Relaxed point defects in CsGaSe2 (C2/c)

Each is one defect in a periodic cell, named by the atoms that it adds and removes. Nearby atoms may have rearranged, and its site needn't be the most stable one. Unless it was free, the lattice is the bulk crystal's, which may come from another functional.

Cs in place of one Se atom (Cs17Ga16Se31, charge +2, atomic moments summing to 0.5 μB), relaxed in r2SCAN:
64
Lattice="0 -11.1302 0 -11.1304 0 -0.0035 2.7874 0 -16.7379" pbc="T T T"
Cs 2.229 -9.329 -15.318
Se -3.471 -9.034 -15.318
Cs -5.983 -6.396 -15.266
Se -0.592 -6.412 -15.34
Se 2.405 -3.722 -15.285
Se -6.213 -0.739 -15.236
Cs -3.574 -3.383 -15.13
Cs -0.842 -0.486 -15.098
Ga 0.013 -4.06 -14.792
Ga -2.106 -7.634 -13.854
Ga -4.869 -10.371 -13.841
Ga -7.653 -2.113 -13.826
Cs 1.933 -6.318 -12.711
Se -6.391 -8.954 -12.565
Se -3.472 -6.134 -12.555
Se 2.081 -0.657 -12.567
Se -0.58 -8.974 -12.529
Se -0.677 -3.679 -12.487
Se -6.134 -3.525 -12.499
Se -3.466 -0.69 -12.545
Ga -4.82 -7.644 -11.299
Ga 0.673 -2.101 -11.319
Ga -2.07 -10.381 -11.235
Ga -7.191 -4.392 -10.653
Cs -3.303 -3.341 -9.998
Cs -6.151 -0.533 -10.042
Cs -9.153 -9.276 -9.833
Se -3.51 -9.031 -9.778
Se -6.354 -6.384 -9.758
Cs -0.965 -6.414 -9.843
Se -0.676 -0.71 -9.82
Se -9.178 -3.603 -9.747
Se 0.717 -7.652 -6.959
Se -4.891 -2.12 -7.007
Se -7.642 -10.445 -6.917
Se -2.085 -4.865 -6.923
Cs -2.094 -10.459 -6.586
Cs -4.873 -7.662 -6.582
Cs 0.701 -2.08 -6.595
Cs -7.661 -4.898 -6.512
Ga -9.056 -9.042 -5.471
Ga -0.674 -6.279 -5.483
Ga -3.508 -3.467 -5.498
Ga -6.237 -0.743 -5.497
Se -10.424 -10.516 -4.177
Se -4.878 -10.4 -4.19
Se -7.59 -7.681 -4.157
Se -2.145 -7.654 -4.19
Se -4.858 -4.937 -4.179
Se 0.684 -4.813 -4.168
Se -7.708 -2.084 -4.171
Se -2.032 -2.104 -4.198
Ga -0.677 -9.036 -2.898
Ga -9.065 -6.287 -2.883
Ga -6.226 -3.458 -2.884
Ga -3.507 -0.746 -2.894
Cs -7.633 -10.467 -1.754
Cs -2.079 -4.885 -1.789
Cs -4.862 -7.663 -1.743
Cs -10.435 -2.095 -1.725
Se -2.1 -10.452 -1.476
Se -7.648 -4.862 -1.463
Se -10.453 -7.652 -1.401
Se -4.857 -2.104 -1.381

Ga in place of one Se atom (Cs16Ga17Se31, charge +1), relaxed in r2SCAN:
64
Lattice="0 -11.1302 0 -11.1304 0 -0.0035 2.7874 0 -16.7379" pbc="T T T"
Se -3.533 -9.067 -15.368
Se -0.945 -6.245 -15.419
Cs -3.61 -3.362 -15.191
Se -6.324 -0.669 -15.24
Cs 2.103 -9.014 -15.074
Cs -6.039 -6.358 -15.098
Cs -0.787 -0.521 -15.105
Se 2.314 -3.926 -14.848
Ga -2.177 -7.699 -13.885
Ga -4.91 -10.365 -13.83
Ga 0.155 -4.89 -13.798
Ga -7.572 -2.144 -13.716
Se -1.087 -3.187 -12.746
Se -0.573 -8.967 -12.602
Se -3.47 -6.193 -12.552
Se -9.036 -0.652 -12.566
Se -3.477 -0.664 -12.559
Se -6.36 -8.944 -12.514
Ga 2.02 -5.571 -12.49
Se -5.868 -3.284 -12.428
Ga -7.101 -4.997 -11.359
Ga 0.607 -2.112 -11.402
Ga -2.041 -10.373 -11.28
Ga -4.751 -7.71 -11.217
Se -9.283 -3.911 -10.29
Cs -6.175 -0.59 -10.06
Cs -9.045 -9.018 -10.039
Cs -0.904 -6.377 -10.01
Cs -3.346 -3.36 -9.964
Se -0.645 -0.672 -9.856
Se -3.419 -9.088 -9.733
Se -5.992 -6.258 -9.681
Se 0.693 -7.674 -6.983
Se -4.88 -2.108 -6.975
Se -7.661 -10.463 -6.923
Se -2.08 -4.885 -6.896
Cs 0.711 -2.14 -6.717
Cs -2.068 -10.467 -6.594
Cs -4.83 -7.694 -6.593
Cs -7.661 -4.889 -6.647
Ga -9.074 -9.051 -5.493
Ga -0.664 -6.302 -5.477
Ga -3.5 -3.469 -5.477
Ga -6.245 -0.74 -5.484
Se -10.426 -10.537 -4.184
Se -4.876 -10.392 -4.184
Se -7.592 -7.682 -4.199
Se -2.141 -7.663 -4.168
Se -4.858 -4.957 -4.181
Se 0.692 -4.813 -4.181
Se -7.733 -2.105 -4.189
Se -2.003 -2.12 -4.176
Ga -0.659 -9.045 -2.886
Ga -9.069 -6.305 -2.902
Ga -6.236 -3.47 -2.903
Ga -3.49 -0.738 -2.896
Cs -4.907 -7.683 -1.768
Cs -7.675 -10.468 -1.744
Cs -2.068 -4.889 -1.689
Cs -10.451 -2.136 -1.641
Se -2.074 -10.456 -1.46
Se -7.654 -4.886 -1.483
Se -10.424 -7.673 -1.393
Se -4.853 -2.111 -1.408

Ga in place of one Se atom (Cs16Ga17Se31, charge +3), relaxed in r2SCAN:
64
Lattice="0 -11.1302 0 -11.1304 0 -0.0035 2.7874 0 -16.7379" pbc="T T T"
Se -3.46 -9.041 -15.368
Se 2.104 -3.48 -15.389
Se -0.691 -6.262 -15.322
Se -6.25 -0.714 -15.312
Cs 2.08 -9.039 -15.006
Cs -6.265 -6.26 -14.981
Cs -3.468 -3.491 -15.006
Cs -0.683 -0.696 -14.977
Ga -4.838 -10.418 -13.886
Ga -2.096 -7.669 -13.881
Ga 0.731 -4.845 -13.9
Ga -7.669 -2.121 -13.885
Se -0.635 -9.054 -12.583
Se -6.319 -9.043 -12.603
Se -9.032 -6.32 -12.599
Se -3.501 -6.211 -12.603
Se -6.2 -3.497 -12.588
Se -0.738 -3.455 -12.613
Se -3.46 -0.761 -12.594
Se 2.093 -0.636 -12.591
Ga -2.107 -10.419 -11.28
Ga -4.858 -7.68 -11.289
Ga -7.671 -4.859 -11.282
Ga 0.723 -2.099 -11.29
Cs -0.719 -6.238 -10.293
Cs -3.455 -3.505 -10.262
Cs -6.246 -0.712 -10.267
Cs -9.051 -9.038 -10.225
Se -3.502 -9.062 -9.795
Se -6.276 -6.287 -9.84
Se -9.03 -3.462 -9.799
Se -0.679 -0.687 -9.841
Se 0.539 -7.484 -7.123
Se -4.708 -2.237 -7.122
Se -2.119 -4.895 -6.96
Cs 0.49 -2.283 -6.881
Cs -2.096 -10.44 -6.827
Cs -4.759 -7.535 -6.842
Cs -7.65 -4.879 -6.828
Ga -0.776 -6.189 -5.462
Ga -3.413 -3.551 -5.461
Ga -7.865 -10.639 -5.28
Ga -9.576 -8.473 -5.339
Ga -5.702 -1.218 -5.338
Se -4.895 -10.422 -4.285
Se 0.697 -10.445 -4.332
Se -7.643 -7.681 -4.287
Se -7.668 -2.083 -4.33
Se -2.167 -7.682 -4.207
Se -4.903 -4.94 -4.201
Se 0.692 -4.787 -4.193
Se -2.01 -2.089 -4.188
Ga -9.096 -6.242 -2.86
Ga -3.461 -0.743 -2.853
Ga -0.73 -8.971 -2.813
Ga -6.193 -3.503 -2.809
Cs -4.87 -7.648 -1.595
Cs -2.093 -4.874 -1.622
Cs -10.432 -2.079 -1.601
Cs -7.658 -10.435 -1.456
Se -2.08 -10.445 -1.467
Se -7.672 -4.86 -1.471
Se -10.377 -7.707 -1.408
Se -4.929 -2.019 -1.402

Ga in place of one Se atom (Cs16Ga17Se31, charge -1), relaxed in r2SCAN:
64
Lattice="0 -11.1302 0 -11.1304 0 -0.0035 2.7874 0 -16.7379" pbc="T T T"
Se -3.488 -9.039 -15.365
Se 2.086 -3.48 -15.363
Se -0.707 -6.263 -15.293
Se -6.254 -0.706 -15.304
Cs 2.091 -9.051 -15.066
Cs -3.474 -3.485 -15.061
Cs -6.255 -6.274 -15.049
Cs -0.692 -0.698 -15.047
Ga -4.845 -10.42 -13.873
Ga -2.124 -7.673 -13.865
Ga 0.712 -4.845 -13.87
Ga -7.667 -2.122 -13.875
Se -0.656 -9.053 -12.562
Se -6.322 -9.043 -12.571
Se 2.086 -6.333 -12.583
Se -6.201 -3.522 -12.577
Se -0.762 -3.471 -12.565
Se -3.46 -0.772 -12.586
Se 2.074 -0.65 -12.579
Se -3.492 -6.204 -12.546
Ga -7.682 -4.876 -11.25
Ga -2.121 -10.43 -11.244
Ga -4.858 -7.685 -11.238
Ga 0.714 -2.111 -11.242
Cs -9.129 -9.019 -10.153
Cs -6.235 -0.789 -10.203
Cs -0.705 -6.254 -10.081
Cs -3.474 -3.484 -10.034
Se -6.277 -6.287 -9.8
Se -9.048 -3.498 -9.768
Se -0.708 -0.707 -9.813
Se -3.5 -9.066 -9.746
Ga -7.943 -10.732 -7.196
Se 0.661 -7.577 -6.982
Se -4.802 -2.124 -6.979
Se -2.103 -4.883 -6.894
Cs -2.047 -10.417 -6.571
Cs -4.816 -7.594 -6.565
Cs -7.635 -4.833 -6.571
Cs 0.555 -2.224 -6.626
Ga -8.957 -9.063 -5.627
Ga -6.286 -0.613 -5.618
Ga -0.662 -6.279 -5.481
Ga -3.498 -3.443 -5.479
Se -10.417 -10.484 -4.2
Se -4.843 -10.369 -4.168
Se -7.585 -7.622 -4.167
Se -7.707 -2.07 -4.194
Se -2.133 -7.639 -4.139
Se -4.859 -4.911 -4.134
Se 0.678 -4.803 -4.125
Se -2.021 -2.101 -4.126
Ga -0.642 -9.042 -2.873
Ga -9.043 -6.28 -2.86
Ga -6.261 -3.419 -2.869
Ga -3.504 -0.697 -2.858
Cs -7.651 -10.425 -1.81
Cs -4.873 -7.653 -1.719
Cs -2.092 -4.872 -1.715
Cs -10.413 -2.059 -1.732
Se -2.065 -10.436 -1.413
Se -10.411 -7.669 -1.366
Se -7.658 -4.841 -1.41
Se -4.891 -2.057 -1.356

Ga in place of one Se atom (Cs16Ga17Se31, charge -3), relaxed in r2SCAN:
64
Lattice="0 -11.1302 0 -11.1304 0 -0.0035 2.7874 0 -16.7379" pbc="T T T"
Se -3.475 -9.044 -15.411
Se 2.087 -3.451 -15.397
Se -0.715 -6.246 -15.316
Se -6.289 -0.688 -15.324
Cs 2.083 -9.043 -15.017
Cs -6.254 -6.281 -15.008
Cs -3.471 -3.476 -15.007
Cs -0.681 -0.703 -15.015
Ga -4.829 -10.416 -13.924
Ga -2.125 -7.677 -13.934
Ga 0.721 -4.83 -13.913
Ga -7.686 -2.101 -13.927
Se -6.294 -9.037 -12.56
Se -0.645 -9.036 -12.594
Se 2.089 -6.308 -12.559
Se -3.475 -6.21 -12.563
Se -6.214 -3.49 -12.601
Se -3.435 -0.74 -12.572
Se 2.091 -0.645 -12.555
Se -0.736 -3.462 -12.525
Ga -2.082 -10.405 -11.234
Ga -4.841 -7.672 -11.227
Ga -7.664 -4.848 -11.242
Ga 0.74 -2.099 -11.201
Cs -6.199 -0.75 -10.157
Cs -9.074 -8.997 -10.096
Cs -0.7 -6.261 -10.077
Cs -3.455 -3.477 -10.039
Se -6.206 -6.197 -9.804
Se -0.639 -0.648 -9.773
Se -3.45 -9.029 -9.747
Se -9.024 -3.494 -9.731
Ga -7.414 -10.207 -7.342
Se 0.626 -7.613 -6.99
Se -4.85 -2.201 -6.995
Se -2.058 -4.848 -6.888
Cs -4.792 -7.565 -6.599
Cs 0.77 -2.023 -6.56
Cs -2.16 -10.467 -6.549
Cs -7.691 -4.944 -6.539
Ga -8.943 -9.182 -5.706
Ga -6.458 -0.667 -5.73
Ga -0.661 -6.298 -5.485
Ga -3.513 -3.458 -5.482
Se 0.666 -10.468 -4.15
Se -4.945 -10.438 -4.199
Se -7.642 -7.673 -4.138
Se -2.147 -7.642 -4.133
Se -4.85 -4.938 -4.111
Se 0.664 -4.821 -4.111
Se -7.704 -2.152 -4.136
Se -2.05 -2.103 -4.126
Ga -3.56 -0.688 -2.856
Ga -0.674 -9.038 -2.826
Ga -9.053 -6.306 -2.822
Ga -6.252 -3.469 -2.81
Cs -7.676 -10.457 -1.834
Cs -4.892 -7.704 -1.785
Cs -10.456 -2.073 -1.764
Cs -2.104 -4.875 -1.74
Se -2.114 -10.414 -1.374
Se -10.476 -7.64 -1.309
Se -7.634 -4.889 -1.345
Se -4.868 -2.115 -1.31

Ga in place of one Se atom (Cs16Ga17Se31, charge +2, atomic moments summing to 0.6 μB), relaxed in r2SCAN:
64
Lattice="0 -11.1302 0 -11.1304 0 -0.0035 2.7874 0 -16.7379" pbc="T T T"
Se -3.502 -9.081 -15.358
Se -0.856 -6.309 -15.402
Se -6.316 -0.697 -15.26
Cs -6.005 -6.416 -15.163
Cs -3.602 -3.375 -15.222
Cs 2.101 -9.033 -15.134
Cs -0.803 -0.52 -15.138
Se 2.345 -3.927 -14.88
Ga 0.192 -4.744 -14.005
Ga -4.899 -10.387 -13.844
Ga -2.178 -7.712 -13.847
Ga -7.586 -2.083 -13.719
Se -1.04 -3.261 -12.704
Se -0.573 -8.976 -12.572
Se -3.474 -6.176 -12.551
Se -3.477 -0.708 -12.568
Se 2.083 -0.623 -12.559
Se -6.366 -8.967 -12.549
Ga 2.06 -5.593 -12.531
Se -5.914 -3.31 -12.445
Ga 0.623 -2.076 -11.391
Ga -2.056 -10.393 -11.278
Ga -4.771 -7.718 -11.263
Ga -7.152 -4.78 -11.126
Se -9.285 -3.899 -10.222
Cs -9.055 -9.041 -9.987
Cs -6.146 -0.543 -10.007
Cs -0.934 -6.421 -9.949
Cs -3.355 -3.381 -9.912
Se -3.448 -9.089 -9.755
Se -0.659 -0.703 -9.848
Se -6.119 -6.335 -9.71
Se 0.7 -7.666 -6.978
Se -4.889 -2.116 -6.975
Se -7.659 -10.457 -6.915
Se -2.08 -4.883 -6.901
Cs 0.717 -2.124 -6.661
Cs -2.075 -10.459 -6.578
Cs -4.837 -7.691 -6.565
Cs -7.662 -4.889 -6.587
Ga -9.071 -9.045 -5.486
Ga -0.665 -6.301 -5.476
Ga -3.503 -3.47 -5.48
Ga -6.244 -0.739 -5.48
Se -10.424 -10.532 -4.184
Se -4.874 -10.394 -4.183
Se -7.587 -7.684 -4.188
Se -2.145 -7.665 -4.176
Se -4.858 -4.955 -4.181
Se 0.692 -4.812 -4.182
Se -7.726 -2.099 -4.179
Se -2.007 -2.114 -4.19
Ga -0.659 -9.04 -2.892
Ga -9.07 -6.305 -2.903
Ga -6.23 -3.467 -2.899
Ga -3.49 -0.741 -2.9
Cs -7.663 -10.46 -1.764
Cs -4.898 -7.686 -1.799
Cs -2.067 -4.89 -1.755
Cs -10.452 -2.119 -1.708
Se -2.074 -10.457 -1.468
Se -7.656 -4.883 -1.483
Se -10.431 -7.666 -1.394
Se -4.841 -2.117 -1.399

Ga in place of one Se atom (Cs16Ga17Se31, charge -2, atomic moments summing to 0.3 μB), relaxed in r2SCAN:
64
Lattice="0 -11.1302 0 -11.1304 0 -0.0035 2.7874 0 -16.7379" pbc="T T T"
Se -3.48 -9.031 -15.38
Se 2.083 -3.459 -15.368
Se -0.705 -6.248 -15.299
Se -6.253 -0.686 -15.307
Cs 2.09 -9.048 -15.064
Cs -3.473 -3.482 -15.06
Cs -6.253 -6.276 -15.043
Cs -0.687 -0.7 -15.042
Ga -4.833 -10.405 -13.877
Ga -2.116 -7.668 -13.874
Ga 0.715 -4.832 -13.873
Ga -7.664 -2.104 -13.878
Se -6.312 -9.028 -12.581
Se -0.626 -9.043 -12.593
Se 2.098 -6.313 -12.592
Se -3.484 -6.193 -12.562
Se -6.19 -3.51 -12.607
Se -0.757 -3.462 -12.559
Se -3.436 -0.757 -12.602
Se 2.08 -0.634 -12.578
Ga -2.094 -10.408 -11.263
Ga -7.666 -4.849 -11.263
Ga -4.844 -7.678 -11.241
Ga 0.726 -2.101 -11.239
Cs -6.191 -0.764 -10.166
Cs -9.098 -8.975 -10.112
Cs -0.699 -6.255 -10.052
Cs -3.471 -3.48 -10.006
Se -3.45 -9.039 -9.768
Se -6.246 -6.24 -9.83
Se -9.034 -3.485 -9.767
Se -0.695 -0.689 -9.822
Ga -7.527 -10.312 -7.356
Se 0.638 -7.611 -6.978
Se -4.841 -2.157 -6.969
Se -2.072 -4.86 -6.865
Cs -4.835 -7.623 -6.583
Cs 0.756 -2.035 -6.57
Cs -2.134 -10.457 -6.539
Cs -7.683 -4.913 -6.537
Ga -8.94 -9.171 -5.677
Ga -6.396 -0.597 -5.674
Ga -0.656 -6.3 -5.476
Ga -3.516 -3.45 -5.475
Se 0.678 -10.472 -4.136
Se -4.885 -10.411 -4.141
Se -7.625 -7.668 -4.129
Se -2.155 -7.636 -4.129
Se -4.852 -4.935 -4.114
Se 0.667 -4.811 -4.11
Se -7.691 -2.109 -4.143
Se -2.033 -2.117 -4.112
Ga -0.678 -9.038 -2.841
Ga -9.057 -6.305 -2.839
Ga -6.258 -3.458 -2.833
Ga -3.526 -0.709 -2.842
Cs -7.668 -10.441 -1.83
Cs -4.89 -7.68 -1.759
Cs -10.433 -2.073 -1.75
Cs -2.1 -4.877 -1.734
Se -2.099 -10.434 -1.371
Se -7.657 -4.878 -1.365
Se -10.459 -7.652 -1.324
Se -4.871 -2.104 -1.32

Ga in place of one Cs atom (Cs15Ga17Se32, charge +2), relaxed in r2SCAN:
64
Lattice="0 -11.1302 0 -11.1304 0 -0.0035 2.7874 0 -16.7379" pbc="T T T"
Se -3.401 -9.141 -15.386
Se -0.652 -6.239 -15.354
Se 2.004 -3.407 -15.383
Se -6.229 -0.658 -15.361
Cs 2.098 -9.042 -15.183
Cs -0.692 -0.701 -15.171
Cs -6.246 -6.25 -15.115
Cs -3.466 -3.47 -15.144
Ga -2.269 -7.486 -14.142
Ga -7.476 -2.272 -14.141
Ga -4.871 -10.393 -13.84
Ga 0.743 -4.873 -13.84
Se -6.371 -9.024 -12.615
Se -9.025 -6.377 -12.615
Se -0.758 -3.484 -12.555
Se -3.483 -0.763 -12.551
Se -3.414 -6.226 -12.529
Se -6.231 -3.422 -12.518
Se -0.753 -8.861 -12.363
Se -8.847 -0.764 -12.356
Ga 0.612 -10.528 -11.593
Ga -4.929 -7.663 -11.283
Ga -7.665 -4.941 -11.276
Ga -2.401 -10.323 -11.191
Ga 0.813 -2.413 -11.189
Cs -0.469 -6.298 -9.87
Cs -3.552 -3.568 -9.942
Se -0.559 -0.565 -9.909
Cs -6.305 -0.435 -9.859
Se -6.213 -6.223 -9.845
Se -3.587 -8.97 -9.688
Se -8.977 -3.603 -9.682
Se -4.848 -2.058 -6.97
Se -7.67 -10.413 -6.871
Se 0.723 -7.671 -6.93
Se -2.05 -4.848 -6.918
Cs -4.92 -7.647 -6.569
Cs -2.041 -10.377 -6.513
Cs -7.643 -4.918 -6.528
Cs 0.756 -2.038 -6.545
Ga -0.645 -6.284 -5.475
Ga -3.476 -3.437 -5.492
Ga -6.237 -0.688 -5.479
Ga -9.057 -9.013 -5.435
Se -4.857 -10.368 -4.155
Se -4.844 -4.905 -4.174
Se -10.43 -4.8 -4.151
Se -7.681 -2.084 -4.164
Se -2.015 -2.07 -4.17
Se -10.427 -10.479 -4.118
Se -7.584 -7.651 -4.117
Se -2.14 -7.617 -4.148
Ga -6.225 -3.458 -2.858
Ga -3.484 -0.705 -2.859
Ga -0.674 -8.992 -2.844
Ga -9.057 -6.263 -2.842
Cs -7.628 -10.436 -1.798
Cs -4.853 -7.637 -1.775
Cs -2.077 -4.848 -1.821
Cs -10.42 -2.081 -1.774
Se -2.09 -10.413 -1.414
Se -7.635 -4.857 -1.406
Se -4.846 -2.09 -1.367
Se -10.45 -7.613 -1.346

Ga in place of one Cs atom (Cs15Ga17Se32, charge +1, atomic moments summing to 0.6 μB), relaxed in r2SCAN:
64
Lattice="0 -11.1302 0 -11.1304 0 -0.0035 2.7874 0 -16.7379" pbc="T T T"
Se -3.392 -9.085 -15.312
Se -0.661 -6.235 -15.301
Se 2.053 -3.401 -15.311
Se -6.225 -0.67 -15.294
Cs 2.086 -9.052 -15.144
Cs -6.247 -6.252 -15.067
Cs -3.488 -3.494 -15.11
Cs -0.73 -0.74 -15.119
Ga -2.152 -7.54 -13.929
Ga -7.535 -2.162 -13.928
Ga -4.851 -10.387 -13.817
Ga 0.748 -4.863 -13.82
Se -0.676 -9.143 -12.632
Se -6.364 -9.026 -12.574
Se -9.025 -6.37 -12.571
Se 1.994 -0.681 -12.63
Se -3.469 -6.176 -12.53
Se -6.171 -3.473 -12.522
Se -0.809 -3.543 -12.53
Se -3.539 -0.816 -12.522
Ga -2.259 -10.406 -11.283
Ga -4.891 -7.668 -11.26
Ga -7.669 -4.894 -11.259
Ga 0.729 -2.267 -11.285
Ga 1.08 -10.058 -11.018
Cs -0.508 -6.387 -10.03
Cs -3.539 -3.555 -9.965
Cs -6.393 -0.497 -10.019
Se -0.55 -0.558 -9.912
Se -3.476 -9.017 -9.765
Se -6.239 -6.241 -9.827
Se -9.017 -3.48 -9.762
Se -4.862 -2.055 -6.979
Se -7.671 -10.426 -6.895
Se 0.709 -7.675 -6.95
Se -2.06 -4.86 -6.922
Cs -2.062 -10.39 -6.55
Cs -4.902 -7.674 -6.633
Cs -7.67 -4.898 -6.589
Cs 0.739 -2.061 -6.594
Ga -9.059 -9.021 -5.455
Ga -0.654 -6.289 -5.485
Ga -3.493 -3.447 -5.503
Ga -6.248 -0.695 -5.483
Se -4.867 -10.359 -4.17
Se -2.152 -7.628 -4.163
Se -4.854 -4.931 -4.194
Se 0.693 -4.798 -4.164
Se -7.71 -2.087 -4.178
Se -2.021 -2.084 -4.179
Se -10.423 -10.493 -4.133
Se -7.578 -7.657 -4.142
Ga -0.681 -9.007 -2.863
Ga -9.062 -6.272 -2.87
Ga -6.231 -3.463 -2.891
Ga -3.5 -0.713 -2.88
Cs -2.082 -4.844 -1.76
Cs -7.631 -10.426 -1.746
Cs -4.863 -7.639 -1.727
Cs -10.427 -2.082 -1.724
Se -2.093 -10.433 -1.436
Se -10.44 -7.633 -1.372
Se -7.637 -4.867 -1.441
Se -4.859 -2.103 -1.39
